Relaxed point defects in HgMg3Sn4As8 (P-4)

Each is one defect in a periodic cell, named by the atoms that it adds and removes. Nearby atoms may have rearranged, and its site needn't be the most stable one. Unless it was free, the lattice is the bulk crystal's, which may come from another functional.

One As vacancy (As31Hg4Mg12Sn16, charge -3), loosely relaxed in r2SCAN:
63
Lattice="-12.2123 0 0 0 -12.2123 0 -6.1062 -6.1062 11.9503" pbc="T T T"
Sn -3.062 -3.06 0.038
Sn -9.176 -2.986 0.03
Sn -9.451 -9.17 0.32
Hg -11.862 -11.672 0.589
As -1.528 -1.518 1.443
As -4.599 -10.684 1.5
As -1.463 -7.76 1.494
As -7.598 -7.605 1.477
As -10.695 -4.571 1.495
As -4.58 -4.578 1.543
As -7.778 -1.472 1.626
Mg -11.905 -9.582 2.539
Sn -9.506 -11.975 2.856
Sn -3.013 -6.17 2.942
Sn -3.046 -12.252 2.955
Mg -6.155 -9.166 3.017
Sn -9.126 -6.115 2.954
Mg -12.24 -3.034 2.997
Mg -6.153 -3.008 3.022
As -13.623 -10.691 4.342
As -10.686 -7.776 4.309
As -7.648 -10.759 4.442
As -10.661 -13.796 4.498
As -4.566 -13.73 4.508
As -4.558 -7.652 4.471
As -13.732 -4.637 4.46
As -7.663 -4.577 4.513
Sn -12.203 -12.279 5.922
Mg -15.17 -9.181 5.893
Mg -9.099 -9.185 5.911
Sn -12.19 -6.215 5.882
Mg -9.189 -15.282 6.044
Sn -6.09 -12.148 5.979
Sn -6.087 -6.108 5.964
Mg -15.251 -3.083 5.968
As -10.693 -10.691 7.419
As -13.757 -13.734 7.466
As -7.601 -13.725 7.457
As -4.52 -10.601 7.452
As -13.747 -7.63 7.461
As -7.63 -7.623 7.46
As -10.745 -4.666 7.47
As -4.571 -4.591 7.477
Mg -15.254 -12.152 8.924
Mg -9.157 -12.213 8.915
Sn -12.193 -9.155 8.937
Sn -12.315 -15.334 8.994
Sn -6.106 -15.244 8.97
Sn -6.052 -9.071 9.006
Mg -15.289 -6.121 9.037
Mg -9.129 -6.089 8.98
As -10.661 -13.801 10.375
As -16.689 -13.748 10.366
As -13.766 -10.622 10.439
As -7.667 -10.645 10.403
As -7.563 -16.828 10.471
As -10.675 -7.636 10.454
As -13.928 -16.7 10.57
As -16.885 -7.494 10.624
Hg -6.085 -12.26 11.83
Sn -9.15 -15.317 11.916
Hg -12.178 -12.207 11.874
Hg -12.343 -6.144 11.932

One As vacancy (As31Hg4Mg12Sn16, charge +1), relaxed in r2SCAN:
63
Lattice="-12.2123 0 0 0 -12.2123 0 -6.1062 -6.1062 11.9503" pbc="T T T"
Sn -3.108 -9.15 0.041
Sn -3.068 -3.114 0.02
Sn -9.154 -3.031 0.066
Sn -9.115 -9.401 0.263
As -1.548 -7.566 1.419
As -4.621 -10.697 1.497
As -10.68 -4.587 1.51
As -4.64 -4.566 1.536
As -7.598 -7.681 1.554
As -1.556 -1.611 1.577
As -7.685 -1.49 1.578
Sn -9.211 -11.91 2.77
Sn -3.083 -12.2 2.975
Sn -9.127 -6.103 2.982
Sn -3.049 -6.078 2.983
Mg -12.125 -3.047 3.044
Mg -6.135 -3.012 3.046
Mg -6.03 -9.137 3.067
Mg -12.429 -8.951 3.134
As -10.621 -13.584 4.371
As -4.567 -13.727 4.495
As -13.747 -10.703 4.469
As -7.621 -10.627 4.473
As -10.646 -7.649 4.472
As -4.518 -7.604 4.518
As -13.722 -4.558 4.464
As -7.65 -4.573 4.5
Mg -9.161 -15.18 5.936
Sn -6.117 -12.201 5.948
Sn -12.215 -6.109 5.949
Mg -15.249 -15.264 5.979
Sn -12.191 -12.22 5.952
Mg -15.246 -9.178 6.012
Mg -9.137 -9.169 6.005
Sn -6.096 -6.097 5.967
As -10.715 -4.536 7.416
As -13.743 -13.718 7.465
As -7.595 -13.739 7.479
As -10.684 -10.702 7.464
As -4.56 -10.724 7.496
As -13.712 -7.631 7.467
As -7.613 -7.618 7.465
As -4.564 -4.588 7.457
Mg -9.146 -12.229 8.935
Sn -12.195 -9.172 8.949
Sn -6.091 -9.164 8.94
Mg -15.243 -6.094 8.939
Mg -9.181 -6.073 8.885
Sn -12.255 -15.267 8.967
Sn -6.056 -15.269 8.956
Mg -15.262 -12.249 9.018
As -7.719 -16.712 10.4
As -10.675 -13.762 10.413
As -7.64 -10.686 10.422
As -10.599 -7.679 10.4
As -16.739 -7.642 10.433
As -13.748 -16.835 10.481
As -13.782 -10.635 10.451
As -16.644 -13.952 10.559
Hg -6.463 -6.376 11.646
Hg -18.182 -12.22 11.763
Hg -12.227 -12.224 11.885
Hg -12.199 -6.249 11.897

One As vacancy (As31Hg4Mg12Sn16, charge -1), relaxed in r2SCAN:
63
Lattice="-12.2123 0 0 0 -12.2123 0 -6.1062 -6.1062 11.9503" pbc="T T T"
Sn -3.072 -9.136 0.04
Sn -3.045 -3.062 0.02
Sn -9.142 -3.033 0.096
Sn -9.583 -9.195 0.277
As -4.603 -10.698 1.473
As -7.699 -7.687 1.474
As -1.441 -7.73 1.537
As -10.694 -4.597 1.512
As -4.564 -4.583 1.523
As -1.504 -1.584 1.596
As -7.796 -1.454 1.676
Mg -11.841 -9.37 2.736
Sn -9.524 -11.972 2.947
Sn -3.031 -12.151 2.985
Mg -6.127 -9.153 2.989
Sn -9.097 -6.091 2.982
Sn -2.995 -6.134 2.977
Mg -6.108 -2.99 2.995
Mg -12.11 -3.074 3.096
As -13.558 -10.657 4.359
As -7.654 -10.708 4.423
As -10.628 -7.681 4.418
As -4.532 -13.707 4.48
As -4.546 -7.646 4.465
As -13.719 -4.603 4.488
As -7.616 -4.548 4.505
As -10.612 -13.785 4.583
Sn -6.123 -12.181 5.914
Mg -15.159 -9.169 5.894
Sn -12.202 -6.181 5.942
Mg -15.238 -15.26 5.978
Sn -12.187 -12.272 5.969
Mg -9.087 -9.176 5.963
Sn -6.07 -6.102 5.953
Mg -9.161 -3.108 6.08
As -7.601 -13.721 7.45
As -10.677 -10.682 7.449
As -4.548 -10.656 7.382
As -13.758 -13.714 7.492
As -13.73 -7.646 7.484
As -7.612 -7.6 7.47
As -10.771 -4.627 7.513
As -4.554 -4.58 7.46
Sn -6.029 -15.187 8.929
Mg -9.14 -12.204 8.923
Mg -15.24 -12.115 8.921
Sn -6.058 -9.146 8.915
Sn -12.321 -15.292 9.045
Sn -12.168 -9.154 8.97
Mg -15.208 -6.052 8.976
Mg -9.165 -6.096 8.956
As -7.663 -16.677 10.386
As -10.655 -13.758 10.403
As -16.681 -13.693 10.367
As -7.639 -10.642 10.409
As -16.711 -7.643 10.432
As -13.751 -10.623 10.465
As -10.668 -7.607 10.487
As -13.944 -16.682 10.611
Hg -6.4 -6.327 11.673
Hg -6.098 -12.264 11.846
Hg -12.231 -12.256 11.928
Hg -12.402 -6.184 11.934

One As vacancy (As31Hg4Mg12Sn16, charge -2, atomic moments summing to 0.6 μB), relaxed in r2SCAN:
63
Lattice="-12.2123 0 0 0 -12.2123 0 -6.1062 -6.1062 11.9503" pbc="T T T"
Sn -9.163 -3.001 0.037
Sn -3.026 -3.018 0.017
Sn -9.496 -9.189 0.186
Hg -11.866 -11.711 0.504
As -4.598 -10.686 1.494
As -1.466 -7.755 1.511
As -7.663 -7.661 1.456
As -10.694 -4.575 1.495
As -4.552 -4.556 1.53
As -1.482 -1.49 1.502
As -7.776 -1.479 1.636
Mg -11.921 -9.553 2.586
Sn -9.519 -12.034 2.902
Sn -3.049 -12.218 2.976
Mg -6.155 -9.168 2.993
Sn -3.013 -6.162 2.956
Sn -9.136 -6.121 2.952
Mg -12.21 -3.058 3.024
Mg -6.137 -3.007 3.015
As -10.683 -7.768 4.323
As -13.615 -10.682 4.358
As -7.67 -10.74 4.424
As -10.665 -13.818 4.54
As -4.565 -13.72 4.51
As -4.571 -7.656 4.461
As -13.731 -4.636 4.472
As -7.65 -4.586 4.491
Sn -12.203 -12.276 5.941
Mg -15.181 -9.175 5.895
Mg -9.11 -9.181 5.925
Sn -12.189 -6.217 5.9
Sn -6.119 -12.157 5.964
Sn -6.088 -6.11 5.958
Mg -15.253 -3.079 5.97
Mg -9.175 -3.1 6.043
As -10.688 -10.693 7.429
As -4.55 -10.604 7.439
As -13.758 -13.735 7.468
As -7.622 -13.729 7.451
As -13.742 -7.646 7.464
As -7.631 -7.617 7.461
As -10.732 -4.669 7.482
As -4.573 -4.591 7.468
Sn -6.103 -15.235 8.948
Mg -9.154 -12.206 8.923
Mg -15.248 -12.14 8.906
Sn -12.184 -9.16 8.944
Sn -12.299 -15.324 8.984
Sn -6.06 -9.067 9
Mg -15.272 -6.12 9.006
Mg -9.115 -6.094 8.996
As -16.727 -13.703 10.337
As -10.658 -13.794 10.383
As -13.762 -10.633 10.443
As -7.656 -10.635 10.408
As -7.541 -16.807 10.499
As -13.911 -16.712 10.539
As -10.681 -7.618 10.462
As -16.838 -7.508 10.599
Sn -9.154 -15.3 11.932
Hg -6.11 -12.257 11.863
Hg -12.183 -12.217 11.894
Hg -12.356 -6.145 11.948

One Mg vacancy (As32Hg4Mg11Sn16, charge -2), loosely relaxed in r2SCAN:
63
Lattice="-12.2123 0 0 0 -12.2123 0 -6.1062 -6.1062 11.9503" pbc="T T T"
Sn -3.033 -3.058 0.015
Sn -9.184 -3.047 0.006
Hg -12.116 -12.068 0.097
Sn -9.207 -9.188 0.056
Sn -2.996 -9.125 0.079
Hg -0.128 -6.241 0.116
As -4.577 -10.678 1.499
As -7.638 -7.652 1.512
As -10.689 -4.579 1.5
As -4.541 -4.581 1.53
As -7.662 -1.532 1.514
As -1.519 -1.532 1.509
As -10.803 -10.46 1.717
As -1.369 -7.894 1.782
Sn -9.225 -12.175 2.949
Sn -3.024 -12.183 3.006
Mg -6.099 -9.166 3.005
Sn -2.975 -6.156 2.97
Sn -9.198 -6.144 3.006
Mg -12.205 -3.057 3.01
Mg -6.104 -3.052 3.004
As -13.585 -10.593 4.258
As -10.885 -7.69 4.274
As -10.68 -13.731 4.497
As -4.578 -13.721 4.489
As -7.667 -10.681 4.466
As -4.555 -7.635 4.483
As -13.75 -4.571 4.5
As -7.641 -4.597 4.473
Sn -12.264 -12.164 5.905
Mg -15.16 -9.217 5.872
Mg -9.267 -9.095 5.857
Sn -12.165 -6.126 5.925
Mg -15.268 -15.26 5.986
Mg -9.147 -15.262 5.977
Sn -6.116 -12.191 5.959
Sn -6.099 -6.119 5.958
As -10.688 -10.682 7.426
As -4.549 -10.67 7.431
As -7.653 -7.651 7.426
As -13.725 -7.633 7.431
As -13.727 -13.723 7.458
As -7.617 -13.729 7.464
As -10.673 -4.586 7.469
As -4.586 -4.59 7.466
Mg -15.277 -12.227 8.946
Mg -9.168 -12.202 8.929
Sn -12.207 -9.16 8.928
Sn -6.102 -9.16 8.942
Mg -15.262 -6.141 8.929
Mg -9.141 -6.113 8.948
Sn -12.203 -15.263 8.955
Sn -6.099 -15.263 8.969
As -13.802 -16.767 10.415
As -7.658 -16.775 10.444
As -10.637 -13.76 10.443
As -13.775 -10.658 10.42
As -7.637 -10.703 10.445
As -10.655 -7.661 10.429
As -16.779 -13.742 10.457
As -16.803 -7.615 10.454
Hg -12.215 -12.208 11.923
Hg -12.228 -6.091 11.895

One Hg vacancy (As32Hg3Mg12Sn16, charge -2), loosely relaxed in r2SCAN:
63
Lattice="-12.2123 0 0 0 -12.2123 0 -6.1062 -6.1062 11.9503" pbc="T T T"
Sn -9.206 -9.181 0.043
Sn -3.005 -3.02 0.038
As -10.762 -10.86 1.288
As -1.467 -1.316 1.282
As -4.594 -10.66 1.544
As -1.52 -7.683 1.509
As -7.653 -7.646 1.523
As -4.555 -4.562 1.511
As -10.699 -4.53 1.501
As -7.639 -1.555 1.535
Sn -3.043 -12.27 2.947
Sn -9.189 -12.152 2.932
Mg -12.135 -9.277 2.888
Mg -12.292 -2.928 2.878
Mg -6.112 -9.148 3.026
Sn -9.191 -6.094 2.978
Sn -3.027 -6.119 2.977
Mg -6.101 -3.064 3.014
As -10.688 -13.73 4.443
As -13.746 -10.689 4.441
As -4.576 -13.747 4.508
As -7.648 -10.685 4.492
As -10.71 -7.662 4.457
As -4.568 -7.618 4.493
As -7.649 -4.587 4.482
As -13.721 -4.55 4.45
Sn -12.213 -12.211 5.935
Mg -9.176 -15.254 5.964
Sn -6.112 -12.214 5.987
Mg -15.24 -9.165 5.968
Mg -9.154 -9.141 5.989
Sn -12.211 -6.105 5.965
Sn -6.108 -6.103 5.988
Mg -15.261 -3.075 5.996
As -7.628 -13.762 7.478
As -13.714 -13.74 7.458
As -10.697 -10.689 7.456
As -4.576 -10.67 7.465
As -13.765 -7.6 7.488
As -7.63 -7.625 7.485
As -10.644 -4.612 7.486
As -4.578 -4.591 7.489
Mg -15.251 -12.207 8.931
Mg -9.173 -12.235 8.943
Sn -12.208 -9.137 8.945
Sn -12.201 -15.291 8.951
Sn -6.151 -15.331 9.024
Sn -6.056 -9.112 9.002
Mg -15.378 -6.18 9.063
Mg -9.034 -6.048 9.072
As -13.793 -16.77 10.422
As -16.747 -13.76 10.399
As -10.644 -13.799 10.449
As -7.68 -10.661 10.398
As -13.79 -10.626 10.426
As -10.64 -7.65 10.426
As -17.005 -7.515 10.65
As -7.418 -16.937 10.692
Sn -9.112 -15.358 11.941
Hg -12.22 -12.201 11.905
Hg -6.106 -12.211 11.888
Sn -15.321 -9.074 11.922
Hg -12.22 -6.104 11.918

One Sn vacancy (As32Hg4Mg12Sn15, charge -4), relaxed in r2SCAN:
63
Lattice="-12.2123 0 0 0 -12.2123 0 -6.1062 -6.1062 11.9503" pbc="T T T"
Sn -3.057 -3.057 0.005
Sn -9.164 -3.047 0.025
Hg -12.159 -11.982 0.215
Hg -6.218 -6.343 0.191
As -10.358 -10.498 1.309
As -8.001 -7.82 1.326
As -4.657 -10.673 1.432
As -1.456 -7.635 1.436
As -10.682 -4.568 1.536
As -4.568 -4.601 1.505
As -7.641 -1.525 1.531
As -1.557 -1.527 1.533
Mg -12.082 -9.261 2.838
Mg -6.247 -9.058 2.838
Sn -9.286 -12.181 2.932
Sn -9.057 -6.129 2.95
Sn -3.099 -12.147 2.957
Sn -3.026 -6.176 2.953
Mg -12.228 -3.065 3.016
Mg -6.084 -3.046 2.995
As -7.654 -10.692 4.422
As -13.715 -10.644 4.438
As -4.613 -7.682 4.445
As -10.688 -7.625 4.442
As -10.695 -13.774 4.521
As -4.569 -13.708 4.495
As -13.767 -4.613 4.488
As -7.615 -4.539 4.51
Mg -9.155 -9.157 5.935
Mg -15.264 -15.265 6.012
Mg -9.145 -15.264 6.018
Sn -12.238 -12.221 5.958
Sn -6.137 -12.183 5.967
Mg -15.267 -9.168 5.981
Sn -12.2 -6.136 5.971
Sn -6.078 -6.095 5.96
As -13.734 -13.721 7.492
As -7.611 -13.734 7.486
As -10.7 -10.675 7.456
As -4.544 -10.737 7.502
As -13.77 -7.609 7.504
As -7.602 -7.648 7.458
As -10.68 -4.601 7.466
As -4.571 -4.601 7.496
Sn -12.281 -15.356 9.003
Sn -5.997 -15.182 9.039
Mg -9.151 -12.205 8.958
Sn -12.253 -9.186 8.98
Sn -6.046 -9.14 8.983
Mg -9.159 -6.133 8.955
Mg -15.352 -12.362 9.115
Mg -15.166 -5.991 9.102
As -7.651 -16.773 10.402
As -10.683 -13.753 10.411
As -13.758 -10.728 10.485
As -7.606 -10.679 10.455
As -16.79 -7.579 10.498
As -10.713 -7.639 10.459
As -14.042 -16.371 10.608
As -16.459 -14.168 10.678
Hg -18.009 -12.312 11.644
Hg -12.518 -5.996 11.646
Sn -9.161 -15.262 11.944

One Sn vacancy (As32Hg4Mg12Sn15, charge -3, atomic moments summing to 0.5 μB), relaxed in r2SCAN:
63
Lattice="-12.2123 0 0 0 -12.2123 0 -6.1062 -6.1062 11.9503" pbc="T T T"
Hg -12.154 -12.078 0.009
Sn -3.055 -9.152 0.026
Sn -3.053 -3.062 0.016
Hg -6.236 -6.324 0.104
Sn -9.161 -3.054 0.063
As -4.65 -10.696 1.429
As -10.506 -10.488 1.393
As -7.964 -7.879 1.384
As -1.475 -7.589 1.429
As -10.687 -4.594 1.535
As -4.602 -4.599 1.509
As -7.63 -1.495 1.519
As -1.517 -1.518 1.529
Sn -9.229 -12.147 2.943
Mg -12.157 -9.148 2.921
Mg -6.194 -9.099 2.881
Sn -3.085 -12.151 2.952
Sn -9.077 -6.157 2.957
Sn -3.04 -6.156 2.963
Mg -12.203 -3.07 3.019
Mg -6.102 -3.03 3
As -10.681 -13.734 4.492
As -4.563 -13.71 4.49
As -13.724 -10.653 4.451
As -7.633 -10.675 4.458
As -4.6 -7.673 4.459
As -10.684 -7.612 4.488
As -13.764 -4.598 4.488
As -7.621 -4.561 4.49
Mg -15.265 -15.264 6.012
Mg -9.142 -15.26 5.989
Sn -12.233 -12.217 5.965
Sn -6.122 -12.192 5.978
Mg -15.268 -9.172 5.994
Mg -9.157 -9.158 5.966
Sn -12.213 -6.121 5.989
Sn -6.082 -6.098 5.96
As -13.736 -13.717 7.49
As -7.615 -13.738 7.477
As -10.697 -10.687 7.471
As -4.544 -10.74 7.516
As -13.765 -7.62 7.507
As -7.608 -7.635 7.467
As -10.68 -4.58 7.459
As -4.574 -4.604 7.487
Sn -12.286 -15.353 8.996
Sn -5.994 -15.176 9.015
Mg -9.15 -12.215 8.966
Sn -12.243 -9.188 8.984
Sn -6.068 -9.152 8.972
Mg -9.165 -6.123 8.956
Mg -15.363 -12.376 9.121
Mg -15.148 -5.983 9.072
As -7.658 -16.739 10.394
As -10.685 -13.774 10.418
As -13.785 -10.716 10.481
As -7.608 -10.684 10.465
As -16.736 -7.617 10.452
As -10.699 -7.648 10.46
As -14.034 -16.384 10.592
As -16.469 -14.196 10.678
Hg -17.995 -12.316 11.608
Hg -12.497 -5.996 11.604

One interstitial As atom (As33Hg4Mg12Sn16, charge +1), relaxed in r2SCAN:
65
Lattice="-12.2123 0 0 0 -12.2123 0 -6.1062 -6.1062 11.9503" pbc="T T T"
Hg -6.038 -12.158 0.048
Sn -9.073 -9.349 -0.001
Hg -12.175 -0.038 0.016
Hg -12.149 -4.887 0.183
As -11.725 -7.353 0.869
As -4.564 -4.58 1.441
As -7.62 -7.72 1.461
As -1.568 -1.554 1.499
As -7.488 -1.511 1.544
As -10.603 -10.805 1.551
As -4.569 -10.662 1.58
As -1.707 -8.094 1.687
As -10.337 -4.115 1.822
Sn -9.156 -6.207 2.945
Sn -3.054 -6.129 2.917
Sn -9.128 -12.339 3.041
Sn -3.033 -12.23 3.021
Mg -6.05 -3.112 3.017
Mg -12.061 -9.327 3.088
Mg -6.139 -9.173 3.052
Mg -12.307 -2.967 3.098
As -4.541 -7.652 4.45
As -13.754 -4.637 4.449
As -7.618 -4.644 4.418
As -4.552 -13.769 4.498
As -13.695 -10.755 4.53
As -7.641 -10.752 4.5
As -10.658 -7.667 4.526
As -10.718 -13.772 4.578
Mg -3.042 -9.216 5.94
Sn -6.061 -6.099 5.906
Mg -9.128 -3.133 5.93
Sn -6.09 -12.258 5.978
Mg -9.139 -9.225 5.995
Sn -12.216 -6.146 5.951
Mg -15.233 -3.069 5.98
Sn -12.227 -12.252 6.087
As -7.625 -13.804 7.443
As -13.733 -7.69 7.415
As -7.592 -7.626 7.368
As -10.701 -4.601 7.417
As -4.556 -4.603 7.444
As -10.654 -10.724 7.524
As -4.572 -10.721 7.47
As -13.801 -13.755 7.565
Mg -9.198 -6.193 8.839
Sn -6.178 -15.403 8.922
Sn -12.205 -15.304 8.932
Sn -12.223 -9.196 8.931
Sn -6.058 -9.081 8.873
Mg -15.229 -6.147 8.88
Mg -9.113 -12.303 8.951
Mg -15.402 -12.247 9.067
As -7.718 -10.52 10.321
As -7.684 -16.954 10.389
As -13.695 -16.882 10.374
As -10.659 -13.799 10.414
As -13.784 -10.703 10.417
As -16.726 -7.612 10.411
As -10.743 -7.611 10.384
As -16.883 -13.965 10.574
Sn -9.233 -15.442 11.836
Hg -12.214 -12.237 11.886
Sn -9.24 -9.075 11.905
Sn -15.094 -9.017 11.911

One interstitial As atom (As33Hg4Mg12Sn16, charge +3), loosely relaxed in r2SCAN:
65
Lattice="-12.2123 0 0 0 -12.2123 0 -6.1062 -6.1062 11.9503" pbc="T T T"
Hg -6.053 -0.043 0.062
As -11.421 -7.591 1.048
As -10.671 -10.64 1.418
As -7.535 -7.705 1.474
As -4.548 -4.561 1.464
As -1.52 -1.577 1.525
As -4.55 -10.695 1.56
As -7.674 -1.504 1.565
As -1.587 -7.929 1.655
As -10.505 -4.507 1.663
Sn -3.071 -12.298 3.014
Mg -6.05 -9.165 3.045
Sn -9.059 -6.278 3.044
Sn -3.01 -6.011 3.006
Mg -6.11 -3.077 2.984
Sn -9.182 -12.164 3.06
Mg -12.211 -3.029 3.063
Mg -12.202 -9.402 3.243
As -4.5 -7.6 4.449
As -7.619 -4.615 4.441
As -4.603 -13.798 4.498
As -10.696 -13.723 4.522
As -7.601 -10.675 4.502
As -10.69 -7.694 4.524
As -13.706 -4.561 4.516
As -13.822 -10.826 4.587
Sn -6.047 -6.076 5.932
Mg -9.113 -3.062 5.924
Mg -15.261 -15.258 6.007
Sn -6.086 -12.232 5.97
Mg -9.146 -9.223 6.012
Mg -3.056 -9.162 5.981
Sn -12.201 -6.126 5.981
Sn -12.264 -12.29 6.073
As -7.601 -13.769 7.447
As -13.719 -7.666 7.436
As -7.598 -7.608 7.365
As -10.656 -4.57 7.39
As -10.698 -10.735 7.477
As -4.566 -10.704 7.473
As -4.544 -4.594 7.486
As -13.796 -13.78 7.59
Mg -9.184 -6.158 8.831
Sn -12.172 -15.324 8.927
Sn -6.156 -15.349 8.931
Mg -9.203 -12.341 8.887
Sn -12.212 -9.183 8.932
Sn -6.076 -9.083 8.854
Mg -15.266 -6.188 8.912
Mg -15.324 -12.187 9.045
As -7.844 -10.507 10.221
As -13.655 -16.938 10.347
As -7.698 -16.878 10.363
As -10.67 -13.803 10.44
As -13.76 -10.666 10.442
As -10.705 -7.608 10.376
As -16.791 -7.637 10.453
As -16.804 -13.914 10.582
Sn -15.03 -15.429 11.896
Sn -9.198 -15.403 11.87
Hg -12.179 -12.191 11.881
Hg -6.169 -11.301 11.861
Sn -15.206 -9.094 11.927
Sn -9.227 -9.058 11.934
Hg -6.186 -6.125 11.92

One interstitial As atom (As33Hg4Mg12Sn16, charge -1), loosely relaxed in r2SCAN:
65
Lattice="-12.2123 0 0 0 -12.2123 0 -6.1062 -6.1062 11.9503" pbc="T T T"
Sn -3.045 -9.175 0.021
Sn -3.023 -2.977 0.113
As -7.442 -7.332 1.412
As -4.589 -10.64 1.544
As -1.498 -7.694 1.519
As -10.712 -4.513 1.524
As -7.615 -1.605 1.464
As -1.43 -1.394 1.469
As -4.486 -4.532 1.6
As -11.277 -11.513 1.922
As -9.635 -9.654 2.125
Mg -6.342 -9.199 2.89
Sn -3.029 -12.194 3.003
Mg -12.206 -9.252 2.998
Sn -3.052 -6.205 3.032
Sn -9.155 -6.085 2.953
Mg -6.121 -3.082 3.024
Mg -12.303 -3.039 3.034
Sn -9.293 -12.653 3.111
As -7.752 -10.861 4.356
As -4.684 -7.716 4.444
As -10.73 -7.609 4.424
As -4.551 -13.762 4.454
As -13.769 -4.64 4.502
As -7.685 -4.561 4.517
As -13.813 -10.648 4.579
As -10.776 -14.036 4.775
Mg -9.181 -9.21 5.837
Sn -6.141 -12.254 5.896
Sn -6.134 -6.126 5.938
Sn -12.241 -12.231 5.984
Mg -3.133 -9.119 6.038
Sn -12.169 -6.101 6.006
Mg -3.046 -3.073 5.956
Mg -9.131 -3.186 6.199
As -10.692 -10.67 7.428
As -4.654 -10.731 7.401
As -7.68 -7.674 7.395
As -4.604 -4.587 7.429
As -13.755 -13.759 7.469
As -7.612 -13.723 7.466
As -13.748 -7.604 7.463
As -10.692 -4.655 7.621
Sn -6.096 -15.247 8.923
Mg -15.282 -12.192 8.859
Mg -9.157 -12.191 8.907
Sn -6.17 -9.229 8.874
Sn -12.217 -9.143 8.928
Mg -15.23 -6.047 8.894
Sn -12.204 -15.254 8.955
Mg -9.164 -6.231 9.004
As -16.642 -7.797 10.219
As -16.855 -13.605 10.339
As -7.67 -16.772 10.366
As -13.834 -16.672 10.419
As -10.606 -13.764 10.398
As -13.74 -10.716 10.363
As -7.739 -10.623 10.444
As -10.721 -7.666 10.511
Hg -5.898 -6.105 11.479
Sn -15.146 -14.878 11.819
Hg -11.942 -11.986 11.809
Hg -12.265 -18.197 11.906
Hg -6.169 -12.129 11.946
Sn -15.234 -9.229 11.925

One interstitial As atom (As33Hg4Mg12Sn16, charge -3), loosely relaxed in r2SCAN:
65
Lattice="-12.2123 0 0 0 -12.2123 0 -6.1062 -6.1062 11.9503" pbc="T T T"
Sn -3.152 -3.134 0.016
Hg -12.113 -12.095 0.221
As -8.802 -11.326 1.031
As -4.624 -10.636 1.371
As -7.66 -7.492 1.378
As -10.656 -4.473 1.4
As -7.492 -1.462 1.372
As -1.699 -1.503 1.413
As -1.434 -7.725 1.566
As -4.556 -4.634 1.602
As -10.756 -11.518 2.421
Mg -6.416 -9.314 2.785
Mg -12.274 -2.965 2.793
Sn -3.149 -12.156 2.942
Sn -9.13 -5.997 2.915
Mg -12.032 -9.317 3.003
Mg -6.082 -2.987 3.003
Sn -3.013 -6.22 3.101
Sn -8.973 -13.075 3.77
As -4.774 -7.77 4.347
As -13.827 -10.64 4.432
As -10.61 -7.582 4.414
As -13.669 -4.506 4.422
As -4.566 -13.684 4.525
As -7.666 -10.737 4.533
As -7.623 -4.526 4.475
As -11.267 -14.317 4.941
Sn -12.38 -12.252 5.945
Mg -9.094 -9.132 5.941
Mg -3.131 -9.088 5.899
Sn -6.106 -6.137 5.895
Sn -12.13 -6.036 5.917
Mg -15.166 -15.209 5.965
Sn -6.043 -12.076 6.01
Mg -9.159 -3.1 6.045
As -10.721 -10.703 7.31
As -13.739 -7.565 7.346
As -7.598 -13.693 7.402
As -4.553 -4.577 7.363
As -4.517 -10.579 7.526
As -7.598 -7.61 7.472
As -10.56 -4.697 7.549
As -13.806 -13.673 7.585
Mg -9.116 -12.135 8.84
Sn -12.241 -9.175 8.79
Sn -6.098 -15.259 8.87
Sn -12.089 -15.206 8.852
Mg -15.175 -6.007 8.924
Mg -15.293 -12.139 8.989
Sn -6.031 -9.039 9.024
Mg -9.035 -6.16 9.044
As -13.763 -16.516 10.279
As -16.884 -13.638 10.298
As -10.621 -7.767 10.292
As -10.536 -13.691 10.363
As -13.707 -10.657 10.362
As -7.663 -10.611 10.39
As -7.532 -16.793 10.477
As -16.684 -7.49 10.485
Hg -12.12 -6.007 11.512
Sn -9.089 -15.238 11.937
Sn -15.435 -15.107 11.932
Hg -12.103 -12.165 11.868
Hg -6.196 -12.201 11.934
Sn -15.133 -9.088 11.905

One interstitial As atom (As33Hg4Mg12Sn16, charge +2, atomic moments summing to 0.6 μB), relaxed in r2SCAN:
65
Lattice="-12.2123 0 0 0 -12.2123 0 -6.1062 -6.1062 11.9503" pbc="T T T"
Hg -6.046 -12.188 0.041
Sn -9.032 -9.35 0.018
Hg -12.178 -4.923 0.032
Hg -12.201 -0.025 0.017
As -11.631 -7.398 0.905
As -4.549 -4.594 1.448
As -10.621 -10.771 1.54
As -7.592 -7.71 1.475
As -1.546 -1.568 1.506
As -4.567 -10.675 1.571
As -1.662 -8.021 1.649
As -7.535 -1.518 1.56
As -10.4 -4.263 1.744
Sn -3.051 -12.263 3.012
Sn -9.112 -6.229 2.998
Sn -3.026 -6.085 2.962
Mg -6.056 -3.117 3.004
Sn -9.129 -12.289 3.055
Mg -12.115 -9.366 3.145
Mg -6.101 -9.165 3.052
Mg -12.257 -2.977 3.096
As -7.621 -4.622 4.436
As -4.571 -13.783 4.496
As -13.75 -10.784 4.544
As -7.618 -10.726 4.502
As -10.681 -7.672 4.519
As -4.52 -7.631 4.456
As -13.726 -4.606 4.477
As -10.694 -13.756 4.57
Sn -6.054 -6.085 5.919
Mg -15.243 -15.27 5.988
Sn -6.086 -12.252 5.975
Mg -9.141 -9.22 5.986
Mg -3.045 -9.202 5.961
Sn -12.212 -6.139 5.971
Mg -9.13 -3.115 5.951
Sn -12.243 -12.265 6.075
As -7.617 -13.791 7.444
As -13.733 -7.679 7.427
As -7.595 -7.617 7.36
As -10.69 -4.599 7.424
As -10.673 -10.722 7.492
As -4.565 -10.726 7.473
As -4.554 -4.591 7.463
As -13.8 -13.764 7.57
Sn -6.063 -9.083 8.849
Mg -9.188 -6.187 8.845
Sn -6.185 -15.384 8.927
Sn -12.206 -15.315 8.933
Mg -9.169 -12.328 8.909
Sn -12.219 -9.191 8.925
Mg -15.253 -6.16 8.894
Mg -15.364 -12.227 9.064
As -7.788 -10.517 10.256
As -13.702 -16.893 10.374
As -7.683 -16.937 10.39
As -10.674 -13.804 10.421
As -13.771 -10.685 10.426
As -16.759 -7.626 10.425
As -10.73 -7.615 10.383
As -16.85 -13.957 10.575
Sn -9.23 -15.435 11.839
Hg -12.21 -12.225 11.881
Sn -9.238 -9.075 11.921
Sn -15.118 -9.029 11.914
